Relaxed point defects in ReAlSi (Pnma)

Each is one defect in a periodic cell, named by the atoms that it adds and removes. Nearby atoms may have rearranged, and its site needn't be the most stable one. Unless it was free, the lattice is the bulk crystal's, which may come from another functional.

One interstitial H atom (Al8HRe8Si8), relaxed in r2SCAN with the lattice free:
25
Lattice="0 6.4499 0 6.3576 -3.225 0.0014 -0.0017 3.225 -7.9417" pbc="T T T"
Al 2.329 2.41 -7.26
Al 2.39 5.635 -7.28
Si 5.599 2.41 -7.205
Si 5.55 5.635 -7.224
Re 0.788 4.027 -5.998
Re 0.788 7.243 -5.998
Re 3.968 0.799 -5.919
Re 3.968 4.021 -5.919
Si 2.37 2.41 -4.681
Si 2.363 5.635 -4.686
Al 5.573 -0.815 -4.638
Al 5.553 2.41 -4.625
Si 3.992 0.776 -3.289
Al 0.793 4.028 -3.324
Si 3.992 4.045 -3.289
Al 0.793 7.242 -3.324
Re 5.584 -0.815 -1.956
Re 2.389 2.41 -2.033
Re 2.382 5.635 -2.035
Re 5.56 2.41 -1.932
H 3.91 2.41 -1.102
Si 0.812 0.8 -0.71
Si 0.812 4.021 -0.71
Al 3.986 0.654 -0.622
Al 3.986 4.167 -0.622
